Relaxed crystal structures

La3AlCrS7 (P63), relaxed in r2SCAN:
{"group": "P6_3", "cell": {"a": 10.248, "c": 6.04}, "sites": [["La", "6c", 0.1373, 0.374, 0], ["Al", "2b", "1/3", "2/3", 0.42], ["Cr", "2a", 0, 0, 0.2877], ["S", "2b", "1/3", "2/3", 0.7862], ["S", "6c", 0.0844, 0.2277, 0.5382], ["S", "6c", 0.103, 0.5847, 0.2751]]}

La3ZnTiS7 (P63), relaxed in r2SCAN:
{"group": "P6_3", "cell": {"a": 10.299, "c": 6.106}, "sites": [["La", "6c", 0.1437, 0.3905, 0], ["Zn", "2b", "1/3", "2/3", 0.4117], ["Ti", "2a", 0, 0, 0.2982], ["S", "2b", "1/3", "2/3", 0.7833], ["S", "6c", 0.0844, 0.221, 0.5514], ["S", "6c", 0.0961, 0.5855, 0.2643]]}

La3AlCrTe7 (P63), relaxed in r2SCAN:
{"group": "P6_3", "cell": {"a": 11.302, "c": 6.964}, "sites": [["La", "6c", 0.1519, 0.3741, 0], ["Al", "2b", "1/3", "2/3", 0.412], ["Cr", "2a", 0, 0, 0.3115], ["Te", "2b", "1/3", "2/3", 0.7841], ["Te", "6c", 0.0984, 0.2374, 0.5632], ["Te", "6c", 0.0883, 0.5692, 0.2702]]}

La3BeTiS7 (P63), relaxed in r2SCAN:
{"group": "P6_3", "cell": {"a": 10.312, "c": 5.853}, "sites": [["La", "6c", 0.1368, 0.3916, 0], ["Be", "2b", "1/3", "2/3", 0.412], ["Ti", "2a", 0, 0, 0.2741], ["S", "2b", "1/3", "2/3", 0.7673], ["S", "6c", 0.0771, 0.2232, 0.5271], ["S", "6c", 0.115, 0.597, 0.2834]]}

La3ZnZrSe7 (P63), relaxed in r2SCAN:
{"group": "P6_3", "cell": {"a": 10.802, "c": 6.373}, "sites": [["La", "6c", 0.1474, 0.3933, 0], ["Zn", "2b", "1/3", "2/3", 0.4026], ["Zr", "2a", 0, 0, 0.2966], ["Se", "2b", "1/3", "2/3", 0.779], ["Se", "6c", 0.0937, 0.2377, 0.5488], ["Se", "6c", 0.0932, 0.5829, 0.2608]]}

La3InSiTe7 (P63), relaxed in r2SCAN:
{"group": "P6_3", "cell": {"a": 11.732, "c": 6.626}, "sites": [["La", "6c", 0.128, 0.3622, 0], ["Si", "2b", "1/3", "2/3", 0.4117], ["In", "2a", 0, 0, 0.2503], ["Te", "2b", "1/3", "2/3", 0.7896], ["Te", "6c", 0.0976, 0.277, 0.518], ["Te", "6c", 0.1069, 0.5883, 0.2583]]}

La3BeTiTe3S4 (P63), relaxed in r2SCAN:
{"group": "P6_3", "cell": {"a": 10.796, "c": 6.164}, "sites": [["La", "6c", 0.132, 0.4086, 0], ["Be", "2b", "1/3", "2/3", 0.4113], ["Ti", "2a", 0, 0, 0.2549], ["S", "2b", "1/3", "2/3", 0.7602], ["Te", "6c", 0.0762, 0.2476, 0.5052], ["S", "6c", 0.1262, 0.6067, 0.2792]]}

La3ScAlS7 (P63), relaxed in r2SCAN:
{"group": "P6_3", "cell": {"a": 10.313, "c": 6.156}, "sites": [["La", "6c", 0.1401, 0.3799, 0], ["Al", "2b", "1/3", "2/3", 0.4218], ["Sc", "2a", 0, 0, 0.3128], ["S", "2b", "1/3", "2/3", 0.7833], ["S", "6c", 0.0889, 0.2336, 0.5635], ["S", "6c", 0.1048, 0.5863, 0.2767]]}

La3AlTiS7 (P63), relaxed in r2SCAN:
{"group": "P6_3", "cell": {"a": 10.115, "c": 6.29}, "sites": [["La", "6c", 0.1485, 0.3773, 0], ["Al", "2b", "1/3", "2/3", 0.424], ["Ti", "2a", 0, 0, 0.324], ["S", "2b", "1/3", "2/3", 0.7793], ["S", "6c", 0.0921, 0.2276, 0.5766], ["S", "6c", 0.0994, 0.5765, 0.2812]]}

La3AlTiTe7 (P63), relaxed in r2SCAN:
{"group": "P6_3", "cell": {"a": 11.178, "c": 7.142}, "sites": [["La", "6c", 0.1627, 0.3765, 0], ["Al", "2b", "1/3", "2/3", 0.4147], ["Ti", "2a", 0, 0, 0.3322], ["Te", "2b", "1/3", "2/3", 0.78], ["Te", "6c", 0.1051, 0.238, 0.5825], ["Te", "6c", 0.0851, 0.5606, 0.2759]]}

La3BeTiS7 (P63), relaxed in r2SCANh:
{"group": "P6_3", "cell": {"a": 10.312, "c": 5.85}, "sites": [["La", "6c", 0.1369, 0.3921, 0], ["Be", "2b", "1/3", "2/3", 0.4118], ["Ti", "2a", 0, 0, 0.2721], ["S", "2b", "1/3", "2/3", 0.767], ["S", "6c", 0.0771, 0.2236, 0.526], ["S", "6c", 0.1152, 0.5971, 0.2832]]}
